Relaxed structures from a DFT study of rutile TiO2 with 1 Mg for Ti and 1 O vacancy in 8 formula units; lowest arrangement found, (110) film at +2% biaxial strain

They can include metastable forms, forms that only their symmetry keeps from distorting, and reference structures, such as a clean host or a free molecule. Many lattices were held, and may come from another functional. Learned potentials proposed many of the starting structures, and made any amorphous part.

A crystal, started in the rutile structure (1 Mg, 15 O and 7 Ti atoms), relaxed in PBEsol while clamped as a (110) film:
23
Lattice="4.6086 4.6279 0.0101 4.6356 -4.6356 0 -4.6267 -0.0007 -6.0714" pbc="T T T"
O -1.346 -1.513 -6.012
Ti -4.296 0.197 -6.005
O 1.44 1.297 -5.989
Ti 0.162 -0.2 -5.892
Ti 2.288 2.302 -4.682
O 0.922 3.641 -4.593
O 0.936 -0.992 -4.476
O -0.835 0.75 -4.472
O 3.796 0.779 -4.524
Mg 2.316 -2.498 -4.332
O 1.376 1.293 -3.073
Ti -0.155 -0.083 -2.975
O 3.187 3.105 -3.012
Ti 4.52 -0.015 -2.903
O 1.415 -3.389 -2.795
O 3.292 -1.502 -2.834
Ti 2.18 2.124 -1.754
Ti 2.266 -2.36 -1.542
O 3.698 0.872 -1.503
O 3.789 -3.885 -1.396
O 0.915 -0.993 -1.381
O 5.596 -1.023 -1.41
O 1.6 1.458 0

A crystal, started in the rutile structure (1 Mg, 15 O and 7 Ti atoms), relaxed in r2SCAN+rVV10 while clamped as a (110) film:
23
Lattice="4.5915 4.6185 0.0066 4.6304 -4.6303 0 -4.6138 0.003 -6.0869" pbc="T T T"
O -3.023 1.455 -6.082
O -1.344 -1.506 -6.025
Ti -4.291 0.193 -6.023
O 1.433 1.299 -6.011
Ti 0.156 -0.191 -5.916
Ti 2.286 2.291 -4.69
O 0.908 3.633 -4.597
O 0.937 -0.984 -4.493
O -0.836 0.762 -4.482
O 3.775 0.776 -4.54
Mg 2.314 -2.483 -4.348
O 1.379 1.291 -3.068
Ti -0.147 -0.08 -2.996
O 3.182 3.099 -3.027
Ti 4.518 -0.028 -2.92
O 1.415 -3.376 -2.822
O 3.282 -1.498 -2.848
Ti 2.188 2.12 -1.747
Ti 2.265 -2.368 -1.548
O 3.697 0.866 -1.5
O 3.779 -3.877 -1.401
O 0.909 -0.996 -1.38
O 5.594 -1.022 -1.414

A crystal, started in the rutile structure (1 Mg, 15 O and 7 Ti atoms), relaxed in LDA while clamped as a (110) film:
23
Lattice="4.558 4.5863 -0.0004 4.5949 -4.5948 0 -4.5792 0.0015 -6.0225" pbc="T T T"
O -1.336 -1.492 -5.957
Ti -4.264 0.196 -5.985
O -3.003 1.45 -6.019
Ti 0.148 -0.183 -5.91
O 1.42 1.293 -5.942
Ti 2.27 2.28 -4.631
O 3.742 0.778 -4.498
O 0.898 3.619 -4.526
O 0.908 -0.966 -4.443
O -0.844 0.769 -4.442
Mg 2.272 -2.456 -4.293
O 1.379 1.27 -3.05
Ti -0.134 -0.075 -3.007
O 3.163 3.07 -2.993
Ti 4.501 -0.045 -2.942
O 1.391 -3.357 -2.77
O 3.257 -1.481 -2.812
Ti 2.2 2.077 -1.73
Ti 2.259 -2.354 -1.515
O 3.675 0.841 -1.466
O 3.752 -3.833 -1.386
O 5.556 -1.023 -1.398
O 0.911 -0.987 -1.348
